Relaxed surfaces of HfNi2 (I4/mmm)

Miller indices refer to the conventional cell with roughly a = 3.2 Å, c = 8.2 Å. A slab's termination, or an adsorbate's site, needn't be the most stable one. Unless it was free, the lattice is the bulk crystal's, which may come from another functional.

A (110) slab (4 Hf and 8 Ni atoms), relaxed in RPBE:
12
Lattice="4.6181 0 0 -2.3091 4.1268 0 0 0 21.9272" pbc="T T F"
Hf 0 0 7.467
Ni 2.309 1.364 7.657
Ni 0 2.763 7.657
Ni 0 1.332 9.722
Ni 2.309 2.794 9.722
Hf 2.309 0 9.838
Hf 0 0 12.089
Ni 2.309 1.332 12.205
Ni 0 2.794 12.205
Ni 0 1.364 14.27
Ni 2.309 2.763 14.27
Hf 2.309 0 14.461

A (110) slab with N added as an adsorbate (12 Hf, 1 N and 24 Ni atoms), relaxed in RPBE with the first 18 atoms held:
37
Lattice="-6.9272 4.1268 0 -6.9272 -4.1268 0 0 0 21.9272" pbc="T T F"
Hf -9.236 0 6.217
Hf -4.618 0 6.217
Hf 0 0 6.217
Ni -11.545 -1.364 6.407
Ni -6.927 -1.364 6.407
Ni -2.309 -1.364 6.407
Ni -11.545 1.364 6.407
Ni -6.927 1.364 6.407
Ni -2.309 1.364 6.407
Ni -6.927 -2.794 8.472
Ni -9.236 -1.332 8.472
Ni -4.618 -1.332 8.472
Ni -9.236 1.332 8.472
Ni -4.618 1.332 8.472
Ni -6.927 2.794 8.472
Hf -11.545 0 8.588
Hf -6.927 0 8.588
Hf -2.309 0 8.588
Ni -9.214 -2.763 10.746
Ni -2.286 -1.363 10.746
Hf -9.231 0.001 10.777
Hf -13.829 0.001 10.892
Hf -4.628 0.001 10.882
Ni -11.512 -1.34 11.012
Ni -6.936 -1.334 11.038
Ni -11.512 1.342 11.012
Ni -6.937 1.336 11.037
Ni -9.298 -1.679 12.857
Ni -9.3 1.681 12.856
Ni -6.878 -2.811 13.1
Ni -4.771 -1.317 13.08
Ni -4.77 1.319 13.08
Ni -6.879 2.813 13.099
Hf -2.342 0.001 13.192
Hf -11.383 0 13.303
Hf -7.176 0.002 13.317
N -9.275 0.001 13.761

A (110) slab with N added as an adsorbate (12 Hf, 1 N and 24 Ni atoms), relaxed in RPBE with the first 18 atoms held:
37
Lattice="-6.9272 4.1268 0 -6.9272 -4.1268 0 0 0 21.9272" pbc="T T F"
Hf -9.236 0 6.217
Hf -4.618 0 6.217
Hf 0 0 6.217
Ni -11.545 -1.364 6.407
Ni -6.927 -1.364 6.407
Ni -2.309 -1.364 6.407
Ni -11.545 1.364 6.407
Ni -6.927 1.364 6.407
Ni -2.309 1.364 6.407
Ni -6.927 -2.794 8.472
Ni -9.236 -1.332 8.472
Ni -4.618 -1.332 8.472
Ni -9.236 1.332 8.472
Ni -4.618 1.332 8.472
Ni -6.927 2.794 8.472
Hf -11.545 0 8.588
Hf -6.927 0 8.588
Hf -2.309 0 8.588
Ni -2.334 -1.343 10.835
Hf -9.219 -0.079 10.798
Hf -4.635 0.079 10.798
Ni -11.52 1.343 10.835
Hf 0 0 10.898
Ni -11.561 -1.295 10.976
Ni -2.293 1.295 10.976
Ni -6.86 -1.361 11.063
Ni -6.995 1.361 11.063
Ni -4.909 -1.379 12.873
Ni -8.945 1.379 12.873
Ni -9.245 -1.424 13.001
Ni -4.61 1.424 13.001
Ni -7.055 -2.86 13.127
Ni -6.8 2.86 13.127
Hf -2.476 -0.182 13.295
Hf -6.927 0 13.298
Hf -11.378 0.182 13.295
N -3.464 -2.063 13.856

A (110) slab (12 Hf and 24 Ni atoms), relaxed in RPBE with the first 18 atoms held:
36
Lattice="-6.9272 4.1268 0 -6.9272 -4.1268 0 0 0 21.9272" pbc="T T F"
Hf -9.236 0 6.217
Hf -4.618 0 6.217
Hf 0 0 6.217
Ni -11.545 -1.364 6.407
Ni -6.927 -1.364 6.407
Ni -2.309 -1.364 6.407
Ni -11.545 1.364 6.407
Ni -6.927 1.364 6.407
Ni -2.309 1.364 6.407
Ni -6.927 -2.794 8.472
Ni -9.236 -1.332 8.472
Ni -4.618 -1.332 8.472
Ni -9.236 1.332 8.472
Ni -4.618 1.332 8.472
Ni -6.927 2.794 8.472
Hf -11.545 0 8.588
Hf -6.927 0 8.588
Hf -2.309 0 8.588
Hf -9.239 0 10.838
Hf -4.62 0 10.838
Hf -0.003 0 10.837
Ni -11.548 -1.333 10.952
Ni -6.929 -1.333 10.951
Ni -2.311 -1.333 10.955
Ni -11.548 1.332 10.954
Ni -6.929 1.332 10.952
Ni -2.311 1.332 10.956
Ni -6.941 -2.766 13.015
Ni -9.25 -1.36 13.018
Ni -4.63 -1.36 13.017
Ni -9.25 1.36 13.017
Ni -4.631 1.36 13.017
Ni -6.941 2.766 13.016
Hf -11.557 0 13.208
Hf -6.938 0 13.207
Hf -2.32 0 13.21
